Relaxed structures: P21/c Ba3P14(011) on I4/mmm Bi2O2Se(112)

1 cell of Ba3P14(011) on 3 of Bi2O2Se(112), with [100] along [11-1]; the film is strained by +2.5% and +0.5% in the plane and −0.9% along its normal. The learned potential PET-MAD placed the film on the substrate, for up to three pairs of terminations. DFT then relaxed up to 6 Å on each side of the interface, with the rest of the substrate held and the rest of the film rigid, and the same atoms of each slab alone.

The interface (18 Ba, 54 Bi, 54 O, 84 P and 27 Se atoms), relaxed in r2SCAN+rVV10:
237
Lattice="0 6.7008 0 -16.4805 0 0 0 0 60.48" pbc="T T F"
Bi -13.736 0.804 6.625
Bi -8.242 0.804 6.625
Bi -2.749 0.804 6.625
Se -10.995 2.231 6.986
Se -5.501 2.231 6.986
Se -0.007 2.231 6.986
O -15.046 5.794 6.963
O -12.426 5.794 6.962
O -9.552 5.794 6.963
O -6.933 5.794 6.962
O -4.059 5.794 6.963
O -1.439 5.794 6.962
Bi -13.737 4.15 7.598
Bi -8.243 4.15 7.598
Bi -2.75 4.15 7.598
Bi -10.989 6.309 8.549
Bi -5.495 6.309 8.549
Bi -0.002 6.309 8.549
Se -13.735 1.183 9.35
Se -8.241 1.183 9.35
Se -2.748 1.183 9.35
O -15.085 4.517 9.368
O -12.387 4.517 9.366
O -9.591 4.517 9.368
O -6.894 4.517 9.366
O -4.098 4.517 9.368
O -1.4 4.517 9.366
Bi -10.986 2.854 10.052
Bi -5.492 2.854 10.052
Bi 0.001 2.854 10.052
Bi -13.734 5.119 11.147
Bi -8.24 5.119 11.147
Bi -2.747 5.119 11.147
Se -10.987 0.055 11.883
Se -5.494 0.055 11.883
Se 0 0.055 11.883
O -15.107 3.405 11.883
O -12.36 3.405 11.883
O -9.614 3.405 11.883
O -6.867 3.405 11.883
O -4.12 3.405 11.883
O -1.373 3.405 11.883
Bi -13.734 1.692 12.619
Bi -8.24 1.692 12.619
Bi -2.747 1.692 12.619
Bi -10.987 3.993 13.653
Bi -5.494 3.993 13.653
Bi 0 3.993 13.653
O -15.107 2.279 14.388
O -12.36 2.279 14.388
O -9.614 2.279 14.388
O -6.867 2.279 14.388
O -4.12 2.279 14.388
O -1.373 2.279 14.388
Se -13.734 5.63 14.388
Se -8.24 5.63 14.388
Se -2.747 5.63 14.388
Bi -10.987 0.566 15.124
Bi -5.494 0.566 15.124
Bi 0 0.566 15.124
Bi -13.734 2.867 16.158
Bi -8.24 2.867 16.158
Bi -2.747 2.867 16.158
O -15.107 1.153 16.894
O -12.36 1.153 16.894
O -9.614 1.153 16.894
O -6.867 1.153 16.894
O -4.12 1.153 16.894
O -1.373 1.153 16.894
Se -10.987 4.504 16.894
Se -5.494 4.504 16.894
Se 0 4.504 16.894
Bi -13.734 6.141 17.629
Bi -8.24 6.141 17.629
Bi -2.747 6.141 17.629
Bi -10.987 1.741 18.663
Bi -5.494 1.741 18.663
Bi 0 1.741 18.663
O -15.107 0.027 19.399
O -12.36 0.027 19.399
O -9.614 0.027 19.399
O -6.867 0.027 19.399
O -4.12 0.027 19.399
O -1.373 0.027 19.399
Se -13.734 3.378 19.399
Se -8.24 3.378 19.399
Se -2.747 3.378 19.399
Bi -10.987 5.015 20.135
Bi -5.494 5.015 20.135
Bi 0 5.015 20.135
Bi -13.734 0.615 21.169
Bi -8.24 0.615 21.169
Bi -2.747 0.615 21.169
Se -10.987 2.252 21.904
Se -5.494 2.252 21.904
Se 0 2.252 21.904
O -15.107 5.602 21.904
O -12.36 5.602 21.904
O -9.614 5.602 21.904
O -6.867 5.602 21.904
O -4.12 5.602 21.904
O -1.373 5.602 21.904
Bi -13.743 3.893 22.621
Bi -8.255 3.931 22.608
Bi -2.728 3.936 22.613
Bi -16.431 6.168 23.728
Bi -11.062 6.161 23.741
Bi -5.489 6.17 23.728
Se -13.693 1.096 24.265
O -12.352 4.439 24.41
O -15.112 4.474 24.38
O -6.886 4.512 24.407
O -4.104 4.51 24.424
O -1.411 4.496 24.422
Se -8.264 1.128 24.535
Se -2.78 1.114 24.47
O -9.587 4.458 24.456
Bi -16.476 2.719 25.212
Bi -5.482 2.738 25.217
Bi -10.977 2.762 25.224
Bi -13.789 4.893 26.231
Bi -8.213 4.923 26.158
Bi -2.724 4.879 26.166
Se -0.015 0.065 26.768
O -15.046 3.201 26.794
O -4.051 3.235 26.827
O -1.421 3.229 26.84
O -6.907 3.27 26.824
Se -5.518 0.106 26.886
O -12.397 3.246 26.908
Se -10.985 6.693 26.938
O -9.562 3.275 26.954
Bi -13.762 1.474 27.221
Bi -2.754 1.542 27.183
Bi -8.115 1.566 27.282
Ba -10.992 4.021 29.043
P -14.094 5.287 29.266
P -13.52 1.898 29.978
P -15.933 6.075 30.015
P -12.692 6.592 30.276
P -15.62 1.553 30.43
P -7.897 3.032 30.663
P -8.405 5.093 31.046
P -9.656 1.817 31.533
Ba -1.389 4.076 31.89
P -3.674 1.434 32.132
P -15.372 6.683 32.115
P -10.915 3.317 32.409
P -13.237 6.38 32.35
P -7.7 2.076 32.678
P -9.455 4.837 32.975
Ba -13.966 2.989 33.073
Ba -6.082 5.98 33.166
P -2.34 0.231 33.385
P -4.192 2.908 33.621
P -0.888 1.76 34.024
P -8.098 3.572 34.171
P -2.299 3.131 34.937
Ba -10.404 1.138 35.002
P -15.9 4.771 35.036
P -14.296 6.223 34.994
P -3.479 6.539 35.24
P -4.017 1.89 35.645
P -12.463 5.2 35.752
P -7.528 0 36.098
P -13.031 3.166 36.222
P -15.156 3.534 36.692
Ba -0.64 0.581 36.938
P -8.805 5.304 37.155
P -13.656 6.484 37.166
Ba -5.332 4.5 37.382
P -7.297 1.55 37.627
P -9.419 1.927 38.105
P -14.929 5.086 38.22
P -9.996 6.594 38.569
P -1.964 3.197 38.678
P -2.49 5.25 39.082
P -6.563 0.311 39.286
Ba -12.051 3.962 39.322
P -8.168 5.566 39.326
P -3.668 1.95 39.477
P -14.238 1.466 40.01
P -4.975 3.385 40.429
P -1.718 2.174 40.647
P -3.499 4.914 41.006
Ba -8.168 2.572 41.09
Ba -16.406 5.91 41.082
P -12.836 0.224 41.162
P -14.619 2.961 41.516
P -11.364 1.753 41.74
P -2.097 3.667 42.156
P -12.676 3.183 42.691
P -8.177 6.273 42.842
Ba -4.285 1.189 42.85
P -9.781 4.822 42.884
P -13.841 6.59 43.088
P -14.379 1.941 43.493
P -6.344 5.25 43.6
P -1.409 0.051 43.946
P -6.912 3.217 44.07
P -9.037 3.585 44.54
Ba -11.001 0.632 44.786
P -2.686 5.354 45.003
P -7.537 6.535 45.014
Ba -15.693 4.55 45.231
P -1.178 1.601 45.475
P -3.3 1.977 45.953
P -8.81 5.136 46.068
P -3.877 6.645 46.417
P -12.325 3.248 46.526
P -12.852 5.301 46.93
P -0.444 0.361 47.134
Ba -5.932 4.013 47.17
P -2.05 5.616 47.174
P -14.03 2.001 47.325
P -8.165 1.544 47.876
P -15.393 3.453 48.198
P -12.112 2.25 48.559
P -13.933 4.961 48.822
P -6.712 0.263 48.918
Ba -2.085 2.619 48.888
Ba -10.181 5.828 48.971
P -5.202 1.752 49.442
P -8.457 2.981 49.457
P -12.586 3.733 50.047
Ba -14.955 1.187 50.422
P -6.444 3.178 50.498
P -3.502 4.97 50.568
P -1.92 6.424 50.778
P -7.623 6.601 50.891
P -8.106 1.937 51.413
P -0.157 5.303 51.653
P -0.763 3.273 51.822
P -2.895 3.634 52.221
Ba -4.725 0.618 52.427
P -1.48 6.455 53.047
P -2.81 5.027 53.904

The strained slab of P21/c Ba3P14(011) alone (18 Ba and 84 P atoms), relaxed in r2SCAN+rVV10:
102
Lattice="0 6.7008 0 -16.4805 0 0 0 0 40.32" pbc="T T F"
P -13.536 0.096 7.338
P -14.878 5.363 8.172
Ba -11.653 4.503 8.83
P -13.461 1.476 9.026
P -15.603 1.852 9.397
P -16.202 6.507 9.577
P -8.237 3.19 9.822
P -8.745 5.221 10.355
P -14.455 5.388 10.473
P -12.865 0.13 10.685
P -9.909 1.932 10.728
Ba -1.344 3.926 10.856
P -3.742 1.367 11.201
P -7.881 2.154 11.772
P -11.145 3.341 11.793
Ba -14.251 2.493 12.329
P -9.653 4.86 12.324
Ba -6.199 6.008 12.265
P -2.41 0.134 12.431
P -4.226 2.856 12.684
P -0.959 1.647 13.069
P -8.194 3.574 13.36
P -2.321 3.069 13.967
Ba -10.441 1.097 14.071
P -15.937 4.73 14.105
P -14.333 6.181 14.062
P -3.516 6.498 14.308
P -4.054 1.849 14.713
P -12.5 5.158 14.821
P -7.565 6.66 15.166
P -13.068 3.125 15.29
P -15.193 3.493 15.761
Ba -0.677 0.54 16.007
P -8.842 5.263 16.223
P -13.693 6.443 16.234
Ba -5.369 4.458 16.451
P -7.334 1.509 16.696
P -9.456 1.885 17.174
P -14.966 5.045 17.289
P -10.033 6.553 17.637
P -2.001 3.156 17.746
P -2.527 5.209 18.151
P -6.6 0.27 18.354
Ba -12.088 3.921 18.39
P -8.205 5.524 18.395
P -3.705 1.909 18.546
P -14.275 1.425 19.078
P -5.012 3.343 19.497
P -1.755 2.133 19.716
P -3.535 4.873 20.075
P -12.873 0.182 20.231
Ba -8.205 2.53 20.158
Ba -16.443 5.869 20.151
P -14.656 2.92 20.585
P -11.4 1.712 20.808
P -2.134 3.626 21.224
P -12.712 3.142 21.76
Ba -4.322 1.147 21.919
P -8.214 6.232 21.91
P -9.818 4.78 21.953
P -13.877 6.548 22.156
P -14.416 1.899 22.561
P -6.381 5.209 22.669
P -1.446 0.01 23.014
P -6.949 3.176 23.138
P -9.074 3.543 23.609
Ba -11.038 0.591 23.855
P -2.723 5.313 24.071
P -7.574 6.494 24.082
Ba -15.73 4.509 24.299
P -1.215 1.56 24.544
P -3.337 1.936 25.022
P -8.847 5.095 25.137
P -3.914 6.604 25.486
P -12.362 3.206 25.594
P -12.889 5.26 25.999
P -0.481 0.32 26.203
Ba -5.968 3.972 26.239
P -2.086 5.575 26.243
P -14.067 1.96 26.394
P -8.201 1.502 26.945
P -15.43 3.412 27.266
P -12.149 2.208 27.627
P -13.97 4.92 27.89
P -6.749 0.222 27.987
Ba -2.122 2.578 27.956
Ba -10.218 5.787 28.039
P -5.239 1.711 28.511
P -8.493 2.939 28.525
P -12.623 3.692 29.115
Ba -14.992 1.146 29.49
P -6.481 3.137 29.566
P -3.538 4.928 29.636
P -1.957 6.383 29.846
P -7.66 6.56 29.96
P -8.143 1.896 30.481
P -0.193 5.262 30.721
P -0.8 3.231 30.89
P -2.931 3.593 31.289
Ba -4.762 0.576 31.495
P -1.517 6.414 32.116
P -2.847 4.986 32.972
